Relaxed structures: Fm-3m Ag(100) on Pmc21 AlGaN2(010) [wurtzite (10-10)]

11 cells of Ag(100) on 6 of AlGaN2(010), with [012] along [100]; the film is strained by +4.1% and +0.5% in the plane and −3.2% along its normal. The learned potential PET-MAD placed the film on the substrate, for up to three pairs of terminations. DFT then relaxed up to 6 Å on each side of the interface, with the rest of the substrate held and the rest of the film rigid, and the same atoms of each slab alone.

The interface (Ag66Al48Ga48N96), relaxed in r2SCAN+rVV10:
258
Lattice="-9.4244 0 0 -3.1415 -10.1755 0 0 0 46.08" pbc="T T F"
N -9.424 -8.211 7.127
N -6.283 -8.211 7.127
N -3.141 -8.211 7.127
N -9.424 -3.123 7.127
N -6.283 -3.123 7.127
N -3.141 -3.123 7.127
Ga -9.425 -10.006 7.34
Ga -6.283 -10.006 7.34
Ga -3.142 -10.006 7.34
Ga -9.425 -4.918 7.34
Ga -6.283 -4.918 7.34
Ga -3.142 -4.918 7.34
Al -10.994 -7.644 7.889
Al -7.853 -7.644 7.889
Al -4.711 -7.644 7.889
Al -7.853 -2.557 7.889
Al -4.711 -2.557 7.889
Al -1.57 -2.557 7.889
N -10.995 -5.753 7.995
N -7.853 -5.753 7.995
N -4.712 -5.753 7.995
N -7.853 -0.666 7.995
N -4.712 -0.666 7.995
N -1.57 -0.666 7.995
N -10.995 -8.281 9.731
N -7.854 -8.281 9.731
N -4.713 -8.281 9.731
N -7.854 -3.193 9.731
N -4.713 -3.193 9.731
N -1.571 -3.193 9.731
Al -10.995 -10.164 9.815
Al -7.854 -10.164 9.815
Al -4.712 -10.164 9.815
Al -7.854 -5.076 9.815
Al -4.712 -5.076 9.815
Al -1.571 -5.076 9.815
N -9.425 -5.677 10.64
N -6.283 -5.677 10.64
N -3.142 -5.677 10.64
N -9.425 -0.589 10.64
N -6.283 -0.589 10.64
N -3.142 -0.589 10.64
Ga -9.425 -7.645 10.658
Ga -6.283 -7.645 10.658
Ga -3.142 -7.645 10.658
Ga -9.425 -2.558 10.658
Ga -6.283 -2.558 10.658
Ga -3.142 -2.558 10.658
Ga -9.424 -10.173 12.498
Ga -6.283 -10.173 12.498
Ga -3.142 -10.173 12.498
N -9.424 -8.212 12.527
N -6.283 -8.212 12.527
N -3.142 -8.212 12.527
Ga -9.424 -5.086 12.498
Ga -6.283 -5.086 12.498
Ga -3.142 -5.086 12.498
N -9.424 -3.124 12.527
N -6.283 -3.124 12.527
N -3.141 -3.124 12.527
Al -10.995 -7.631 13.399
Al -7.854 -7.631 13.399
Al -4.712 -7.631 13.399
N -10.995 -5.743 13.436
N -7.854 -5.743 13.436
N -4.712 -5.743 13.436
Al -7.854 -2.544 13.399
Al -4.712 -2.544 13.399
Al -1.571 -2.544 13.399
N -7.854 -0.655 13.436
N -4.712 -0.655 13.436
N -1.571 -0.655 13.436
N -10.995 -8.287 15.164
N -7.854 -8.287 15.164
N -4.712 -8.287 15.164
Al -7.854 -5.088 15.201
Al -4.712 -5.088 15.201
Al -1.571 -5.088 15.201
N -7.854 -3.199 15.164
N -4.712 -3.199 15.164
N -1.571 -3.199 15.164
Al -7.854 0 15.201
Al -4.712 0 15.201
Al -1.571 0 15.201
Ga -9.424 -7.629 16.103
Ga -6.283 -7.629 16.103
Ga -3.142 -7.629 16.103
N -9.424 -5.668 16.073
N -6.283 -5.668 16.073
N -3.142 -5.668 16.073
Ga -9.424 -2.542 16.103
Ga -6.283 -2.542 16.103
Ga -3.142 -2.542 16.103
N -9.424 -0.58 16.073
N -6.283 -0.58 16.073
N -3.141 -0.58 16.073
Ga -9.424 -10.173 17.933
Ga -6.283 -10.173 17.933
Ga -3.142 -10.173 17.933
Ga -9.424 -5.086 17.933
Ga -6.283 -5.086 17.933
Ga -3.142 -5.086 17.933
N -9.424 -8.212 17.962
N -6.283 -8.212 17.962
N -3.142 -8.212 17.962
N -9.424 -3.124 17.962
N -6.283 -3.124 17.962
N -3.141 -3.124 17.962
Al -10.995 -7.631 18.834
Al -7.854 -7.631 18.834
Al -4.712 -7.631 18.834
Al -7.854 -2.544 18.834
Al -4.712 -2.544 18.834
Al -1.571 -2.544 18.834
N -10.995 -5.743 18.872
N -7.854 -5.743 18.872
N -4.712 -5.743 18.872
N -7.854 -0.655 18.872
N -4.712 -0.655 18.872
N -1.571 -0.655 18.872
N -10.995 -8.287 20.599
N -7.854 -8.287 20.599
N -4.712 -8.287 20.599
Al -7.854 -5.088 20.637
Al -4.712 -5.088 20.637
Al -1.571 -5.088 20.637
N -7.854 -3.199 20.599
N -4.712 -3.199 20.599
N -1.571 -3.199 20.599
Al -7.854 0 20.637
Al -4.712 0 20.637
Al -1.571 0 20.637
Ga -9.424 -7.629 21.538
Ga -6.283 -7.629 21.538
Ga -3.142 -7.629 21.538
N -9.424 -5.668 21.509
N -6.283 -5.668 21.509
N -3.142 -5.668 21.509
Ga -9.424 -2.542 21.538
Ga -6.283 -2.542 21.538
Ga -3.142 -2.542 21.538
N -9.424 -0.58 21.509
N -6.283 -0.58 21.509
N -3.141 -0.58 21.509
Ga -9.436 -10.17 23.368
Ga -6.29 -10.169 23.37
Ga -3.152 -10.171 23.371
N -9.428 -8.211 23.394
N -6.283 -8.21 23.4
N -3.143 -8.212 23.396
Ga -9.414 -5.088 23.372
Ga -6.274 -5.092 23.371
Ga -3.133 -5.09 23.37
N -9.423 -3.124 23.392
N -6.281 -3.128 23.387
N -3.142 -3.127 23.386
Al -7.848 -2.53 24.238
Al -4.713 -2.534 24.239
Al -1.575 -2.529 24.235
Al -10.998 -7.622 24.261
Al -7.858 -7.619 24.256
Al -4.709 -7.624 24.267
N -10.982 -5.737 24.294
N -7.843 -5.736 24.298
N -4.7 -5.738 24.293
N -7.867 -0.644 24.296
N -4.724 -0.648 24.287
N -1.583 -0.645 24.301
N -11.002 -8.287 26.043
N -7.883 -8.286 26.038
N -4.705 -8.305 26.05
N -7.828 -3.224 26.011
N -4.707 -3.214 26.013
N -1.585 -3.209 26.008
Al -10.979 -5.099 26.089
Al -7.814 -5.112 26.104
Al -4.687 -5.106 26.093
Al -7.885 -0.006 26.103
Al -4.749 -0.004 26.079
Al -1.589 -0.018 26.114
Ga -9.415 -2.527 26.819
Ga -6.292 -7.616 26.922
Ga -9.445 -7.55 26.946
N -6.244 -5.723 26.886
N -3.116 -5.682 26.894
N -9.396 -5.629 26.924
Ga -6.271 -2.489 26.879
Ga -3.147 -2.481 26.863
N -9.449 -0.647 26.89
N -6.313 -0.606 26.865
N -3.184 -0.581 26.903
Ga -3.137 -7.581 26.979
Ag -6.905 -9.614 28.932
Ag -9.116 -4.258 28.945
Ag -2.661 -4.983 29.018
Ag -5.519 -5.913 29.092
Ag -9.799 -1.24 29.116
Ag -6.689 -0.33 29.067
Ag -4.299 -8.602 29.193
Ag -10.979 -7.849 29.232
Ag -8.192 -7.057 29.25
Ag -6.15 -3.178 29.342
Ag -3.354 -2.261 29.389
Ag -1.366 -3.212 31.023
Ag -11.943 -9.675 31.141
Ag -6.263 -7.822 31.123
Ag -3.438 -6.827 31.134
Ag -10.044 -5.945 31.12
Ag -8.06 -2.258 31.074
Ag -9.118 -8.779 31.174
Ag -7.243 -5.045 31.156
Ag -4.31 -4.157 31.194
Ag -5.156 -1.29 31.233
Ag -2.225 -0.38 31.164
Ag -7.252 -9.641 33.142
Ag -4.404 -8.716 33.128
Ag -11.003 -7.798 33.122
Ag -8.159 -6.89 33.122
Ag -5.318 -5.969 33.121
Ag -2.417 -5.012 33.12
Ag -9.024 -4.094 33.128
Ag -6.176 -3.188 33.121
Ag -3.262 -2.264 33.104
Ag -0.431 -1.348 33.118
Ag -7.021 -0.415 33.14
Ag -12.001 -9.656 35.113
Ag -9.145 -8.731 35.113
Ag -6.289 -7.806 35.113
Ag -3.433 -6.881 35.113
Ag -10.002 -5.956 35.113
Ag -7.146 -5.031 35.113
Ag -4.29 -4.106 35.113
Ag -1.434 -3.181 35.113
Ag -8.002 -2.256 35.113
Ag -5.147 -1.331 35.113
Ag -2.291 -0.406 35.113
Ag -7.291 -9.658 37.099
Ag -4.435 -8.733 37.099
Ag -11.004 -7.808 37.099
Ag -8.148 -6.883 37.099
Ag -5.292 -5.958 37.099
Ag -2.436 -5.033 37.099
Ag -9.005 -4.108 37.099
Ag -6.149 -3.183 37.099
Ag -3.293 -2.257 37.099
Ag -0.437 -1.333 37.099
Ag -7.005 -0.407 37.099
Ag -12.005 -9.656 39.035
Ag -9.15 -8.731 39.035
Ag -6.294 -7.806 39.035
Ag -3.438 -6.881 39.035
Ag -10.006 -5.956 39.035
Ag -7.151 -5.031 39.035
Ag -4.295 -4.106 39.035
Ag -1.439 -3.181 39.035
Ag -8.007 -2.256 39.035
Ag -5.151 -1.331 39.035
Ag -2.296 -0.406 39.035

The strained slab of Fm-3m Ag(100) alone (Ag66), relaxed in r2SCAN+rVV10:
66
Lattice="-9.4244 0 0 -3.1415 -10.1755 0 0 0 23.04" pbc="T T F"
Ag -7.29 -9.615 6.611
Ag -4.434 -8.69 6.611
Ag -11.002 -7.765 6.611
Ag -8.146 -6.84 6.611
Ag -5.291 -5.915 6.611
Ag -2.435 -4.99 6.611
Ag -9.003 -4.065 6.611
Ag -6.147 -3.14 6.611
Ag -3.292 -2.215 6.611
Ag -0.436 -1.29 6.611
Ag -7.004 -0.365 6.611
Ag -12 -9.617 8.548
Ag -9.144 -8.692 8.548
Ag -6.288 -7.767 8.548
Ag -3.432 -6.842 8.548
Ag -10.001 -5.917 8.548
Ag -7.145 -4.992 8.548
Ag -4.289 -4.066 8.548
Ag -1.433 -3.141 8.548
Ag -8.002 -2.216 8.548
Ag -5.146 -1.291 8.548
Ag -2.29 -0.366 8.548
Ag -7.286 -9.618 10.534
Ag -4.431 -8.693 10.534
Ag -10.999 -7.768 10.534
Ag -8.143 -6.843 10.534
Ag -5.287 -5.917 10.534
Ag -2.431 -4.992 10.534
Ag -9 -4.067 10.534
Ag -6.144 -3.142 10.534
Ag -3.288 -2.217 10.534
Ag -0.432 -1.292 10.534
Ag -7.001 -0.367 10.534
Ag -11.997 -9.617 12.506
Ag -9.141 -8.692 12.506
Ag -6.285 -7.767 12.506
Ag -3.429 -6.842 12.506
Ag -9.998 -5.917 12.506
Ag -7.142 -4.992 12.506
Ag -4.286 -4.067 12.506
Ag -1.43 -3.142 12.506
Ag -7.999 -2.217 12.506
Ag -5.143 -1.292 12.506
Ag -2.287 -0.367 12.506
Ag -7.287 -9.619 14.492
Ag -4.431 -8.694 14.492
Ag -11 -7.769 14.492
Ag -8.144 -6.844 14.492
Ag -5.288 -5.919 14.492
Ag -2.432 -4.994 14.492
Ag -9.001 -4.069 14.492
Ag -6.145 -3.144 14.492
Ag -3.289 -2.219 14.492
Ag -0.433 -1.294 14.492
Ag -7.002 -0.369 14.492
Ag -12.002 -9.617 16.428
Ag -9.146 -8.692 16.428
Ag -6.29 -7.767 16.428
Ag -3.434 -6.842 16.428
Ag -10.003 -5.917 16.428
Ag -7.147 -4.992 16.428
Ag -4.291 -4.067 16.428
Ag -1.435 -3.142 16.428
Ag -8.004 -2.217 16.428
Ag -5.148 -1.292 16.428
Ag -2.292 -0.367 16.428
